Relaxed structures: Im-3m Li(110) on P21/m HfTe3(001)

16 cells of Li(110) on 6 of HfTe3(001), with [1-1-3] along [010]; the film is strained by +2.5% and −0.6% in the plane and −0.9% along its normal. The learned potential PET-MAD placed the film on the substrate, for up to three pairs of terminations. DFT then relaxed up to 6 Å on each side of the interface, with the rest of the substrate held and the rest of the film rigid, and the same atoms of each slab alone.

The interface (Hf24Li80Te72), relaxed in r2SCAN+rVV10:
176
Lattice="-11.7908 0 0 -3.9303 -11.8032 0 0 0 43.2" pbc="T T F"
Te -14.735 -10.909 7.33
Te -10.805 -10.909 7.33
Te -6.874 -10.909 7.33
Te -10.805 -5.008 7.33
Te -6.874 -5.008 7.33
Te -2.944 -5.008 7.33
Te -10.809 -8.073 7.361
Te -6.878 -8.073 7.361
Te -2.948 -8.073 7.361
Te -10.809 -2.171 7.361
Te -6.878 -2.171 7.361
Te -2.948 -2.171 7.361
Hf -12.772 -9.499 9.011
Hf -8.841 -9.499 9.011
Hf -4.911 -9.499 9.011
Hf -12.772 -3.598 9.011
Hf -8.841 -3.598 9.011
Hf -4.911 -3.598 9.011
Te -12.773 -6.546 10.169
Te -8.842 -6.546 10.169
Te -4.912 -6.546 10.169
Te -8.842 -0.644 10.169
Te -4.912 -0.644 10.169
Te -0.982 -0.644 10.169
Te -14.738 -9.504 11.199
Te -10.808 -9.504 11.199
Te -6.878 -9.504 11.199
Te -10.808 -3.602 11.199
Te -6.878 -3.602 11.199
Te -2.948 -3.602 11.199
Hf -10.808 -6.547 12.348
Hf -6.878 -6.547 12.348
Hf -2.948 -6.547 12.348
Hf -10.808 -0.645 12.348
Hf -6.878 -0.645 12.348
Hf -2.948 -0.645 12.348
Te -12.773 -11.056 14.048
Te -8.843 -11.056 14.048
Te -4.913 -11.056 14.048
Te -12.773 -7.966 13.993
Te -8.843 -7.966 13.993
Te -4.913 -7.966 13.993
Te -12.773 -5.155 14.048
Te -8.843 -5.155 14.048
Te -4.913 -5.155 14.048
Te -8.843 -2.065 13.993
Te -4.913 -2.065 13.993
Te -0.983 -2.065 13.993
Te -14.739 -9.479 17.387
Te -10.808 -9.479 17.387
Te -6.878 -9.479 17.387
Te -10.808 -6.668 17.442
Te -6.878 -6.668 17.442
Te -2.948 -6.668 17.442
Te -10.808 -3.578 17.387
Te -6.878 -3.578 17.387
Te -2.948 -3.578 17.387
Te -10.808 -0.766 17.442
Te -6.878 -0.766 17.442
Te -2.948 -0.766 17.442
Hf -12.773 -8.087 19.087
Hf -8.843 -8.087 19.087
Hf -4.913 -8.087 19.087
Hf -8.843 -2.186 19.087
Hf -4.913 -2.186 19.087
Hf -0.983 -2.186 19.087
Te -12.779 -11.036 20.25
Te -8.837 -11.037 20.262
Te -4.916 -11.036 20.271
Te -12.769 -5.135 20.269
Te -8.844 -5.132 20.264
Te -4.905 -5.135 20.252
Te -10.814 -8.084 21.268
Te -6.866 -8.091 21.271
Te -2.946 -8.09 21.27
Te -10.806 -2.19 21.276
Te -6.877 -2.187 21.261
Te -2.951 -2.185 21.277
Hf -14.73 -11.04 22.37
Hf -10.818 -11.034 22.354
Hf -6.88 -11.038 22.385
Hf -10.805 -5.131 22.383
Hf -6.863 -5.134 22.358
Hf -2.952 -5.134 22.369
Te -12.764 -9.555 24.103
Te -8.866 -9.551 24.064
Te -4.9 -9.595 24.142
Te -12.768 -6.59 24.13
Te -8.808 -6.607 24.073
Te -4.9 -6.63 24.103
Te -12.79 -3.667 24.116
Te -8.821 -3.683 24.112
Te -4.925 -3.645 24.101
Te -8.831 -0.729 24.088
Te -4.943 -0.678 24.113
Te -0.97 -0.713 24.118
Li -3.195 -5.049 25.747
Li -14.459 -11.106 25.751
Li -11.027 -10.999 25.783
Li -2.918 -8.071 25.791
Li -6.612 -5.245 25.803
Li -6.837 -2.232 25.862
Li -8.208 -10.93 26.343
Li -9.75 -2.212 26.337
Li -3.876 -2.1 26.284
Li -11.794 -8.074 26.351
Li -5.808 -8.142 26.381
Li -9.413 -5.198 26.375
Li -5.348 -11.098 26.5
Li -8.808 -8.072 26.452
Li -12.281 -5.123 26.477
Li -0.924 -2.204 26.512
Li -12.96 -10.064 28.508
Li -4.616 -6.151 28.52
Li -10.126 -9.225 28.747
Li -4.095 -9.173 28.681
Li -13.479 -7.045 28.68
Li -7.462 -6.969 28.75
Li -7.999 -4.085 28.673
Li -2.2 -4.028 28.707
Li -5.233 -3.236 28.664
Li -8.368 -1.158 28.694
Li -11.43 -0.378 28.706
Li -5.615 -0.301 28.657
Li -7.007 -9.895 28.786
Li -10.585 -6.304 28.786
Li -11.038 -3.352 28.781
Li -2.596 -1.05 28.783
Li -11.242 -11.067 31.188
Li -5.346 -11.067 31.188
Li -14.435 -9.592 31.188
Li -8.54 -9.592 31.188
Li -11.733 -8.117 31.188
Li -5.838 -8.117 31.188
Li -9.031 -6.641 31.188
Li -3.136 -6.641 31.188
Li -12.224 -5.166 31.188
Li -6.329 -5.166 31.188
Li -9.522 -3.69 31.188
Li -3.627 -3.69 31.188
Li -6.82 -2.215 31.188
Li -0.925 -2.215 31.188
Li -10.014 -0.74 31.188
Li -4.118 -0.74 31.188
Li -12.843 -10.336 33.588
Li -6.947 -10.336 33.588
Li -10.141 -8.861 33.588
Li -4.245 -8.861 33.588
Li -13.334 -7.385 33.588
Li -7.439 -7.385 33.588
Li -10.632 -5.91 33.588
Li -4.737 -5.91 33.588
Li -7.93 -4.434 33.588
Li -2.035 -4.434 33.588
Li -11.123 -2.959 33.588
Li -5.228 -2.959 33.588
Li -8.421 -1.484 33.588
Li -2.526 -1.484 33.588
Li -11.615 -0.008 33.588
Li -5.719 -0.008 33.588
Li -11.251 -11.067 35.936
Li -5.355 -11.067 35.936
Li -14.444 -9.592 35.936
Li -8.549 -9.592 35.936
Li -11.742 -8.117 35.936
Li -5.847 -8.117 35.936
Li -9.04 -6.641 35.936
Li -3.145 -6.641 35.936
Li -12.233 -5.166 35.936
Li -6.338 -5.166 35.936
Li -9.531 -3.69 35.936
Li -3.636 -3.69 35.936
Li -6.829 -2.215 35.936
Li -0.934 -2.215 35.936
Li -10.023 -0.74 35.936
Li -4.127 -0.74 35.936

The strained slab of Im-3m Li(110) alone (Li80), relaxed in r2SCAN+rVV10:
80
Lattice="-11.7908 0 0 -3.9303 -11.8032 0 0 0 23.04" pbc="T T F"
Li -11.237 -11.072 6.775
Li -5.342 -11.072 6.775
Li -14.43 -9.597 6.775
Li -8.535 -9.597 6.775
Li -11.728 -8.121 6.775
Li -5.833 -8.121 6.775
Li -9.026 -6.646 6.775
Li -3.131 -6.646 6.775
Li -12.22 -5.17 6.775
Li -6.324 -5.17 6.775
Li -9.518 -3.695 6.775
Li -3.622 -3.695 6.775
Li -6.815 -2.22 6.775
Li -0.92 -2.22 6.775
Li -10.009 -0.744 6.775
Li -4.113 -0.744 6.775
Li -12.828 -10.338 9.121
Li -6.932 -10.338 9.121
Li -10.126 -8.863 9.121
Li -4.23 -8.863 9.121
Li -13.319 -7.387 9.121
Li -7.424 -7.387 9.121
Li -10.617 -5.912 9.121
Li -4.722 -5.912 9.121
Li -7.915 -4.436 9.121
Li -2.02 -4.436 9.121
Li -11.108 -2.961 9.121
Li -5.213 -2.961 9.121
Li -8.406 -1.486 9.121
Li -2.511 -1.486 9.121
Li -11.6 -0.01 9.121
Li -5.704 -0.01 9.121
Li -11.228 -11.073 11.517
Li -5.332 -11.073 11.517
Li -14.421 -9.598 11.517
Li -8.526 -9.598 11.517
Li -11.719 -8.122 11.517
Li -5.824 -8.122 11.517
Li -9.017 -6.647 11.517
Li -3.122 -6.647 11.517
Li -12.21 -5.171 11.517
Li -6.315 -5.171 11.517
Li -9.508 -3.696 11.517
Li -3.613 -3.696 11.517
Li -6.806 -2.22 11.517
Li -0.911 -2.22 11.517
Li -10 -0.745 11.517
Li -4.104 -0.745 11.517
Li -12.829 -10.342 13.917
Li -6.933 -10.342 13.917
Li -10.127 -8.866 13.917
Li -4.231 -8.866 13.917
Li -13.32 -7.391 13.917
Li -7.425 -7.391 13.917
Li -10.618 -5.915 13.917
Li -4.723 -5.915 13.917
Li -7.916 -4.44 13.917
Li -2.021 -4.44 13.917
Li -11.109 -2.965 13.917
Li -5.214 -2.965 13.917
Li -8.407 -1.489 13.917
Li -2.512 -1.489 13.917
Li -11.601 -0.014 13.917
Li -5.705 -0.014 13.917
Li -11.237 -11.073 16.265
Li -5.341 -11.073 16.265
Li -14.43 -9.598 16.265
Li -8.535 -9.598 16.265
Li -11.728 -8.122 16.265
Li -5.833 -8.122 16.265
Li -9.026 -6.647 16.265
Li -3.131 -6.647 16.265
Li -12.219 -5.171 16.265
Li -6.324 -5.171 16.265
Li -9.517 -3.696 16.265
Li -3.622 -3.696 16.265
Li -6.815 -2.22 16.265
Li -0.92 -2.22 16.265
Li -10.009 -0.745 16.265
Li -4.113 -0.745 16.265
